Relaxed structures from a DFT study of gaseous GeH2(CO); name: carbonyldihydridogermanium

They can include metastable forms and fragments. An ion may have rearranged or come apart. Learned potentials proposed many of the starting structures.

The neutral form of GeH2(CO) (1 C, 1 Ge, 2 H and 1 O atoms, singlet), relaxed in ωB97X-D3(BJ):
5
pbc="F F F"
Ge -0.38 0.249 -1.093
H 0.973 -0.562 -1.187
H 0.293 1.538 -0.475
C -0.374 -0.412 0.855
O -0.512 -0.813 1.899

The cation of GeH2(CO) (1 C, 1 Ge, 2 H and 1 O atoms, charge +1, doublet), relaxed in ωB97X-D3(BJ):
5
pbc="F F F"
Ge -0.223 0.237 -0.941
H 0.871 -0.681 -1.481
H 0.014 1.722 -0.677
C -0.263 -0.441 1.034
O -0.399 -0.838 2.065

The anion of GeH2(CO) (1 C, 1 Ge, 2 H and 1 O atoms, charge -1, doublet), relaxed in ωB97X-D3(BJ):
5
pbc="F F F"
Ge -0.259 -0.429 -0.908
H 1.216 -0.059 -1.387
H -0.77 1.088 -0.882
C 0.263 -0.428 1.132
O -0.45 -0.172 2.045

The neutral form of GeH(CO) (1 C, 1 Ge, 1 H and 1 O atoms, doublet), relaxed in ωB97X-D3(BJ):
4
pbc="F F F"
Ge 1.151 -0.096 -0.738
H -0.114 0.274 -1.619
C -0.173 -0.082 0.725
O -0.864 -0.096 1.631

The cation of GeH(CO) (1 C, 1 Ge, 1 H and 1 O atoms, charge +1, singlet), relaxed in ωB97X-D3(BJ):
4
pbc="F F F"
Ge 1.175 -0.079 -0.961
H -0.173 0.298 -1.691
C -0.192 -0.098 0.863
O -0.81 -0.121 1.789

The anion of GeH(CO) (1 C, 1 Ge, 1 H and 1 O atoms, charge -1, singlet), relaxed in ωB97X-D3(BJ):
4
pbc="F F F"
Ge 1.148 -0.132 -0.629
H -0.022 0.261 -1.648
C -0.181 -0.072 0.693
O -0.945 -0.057 1.584
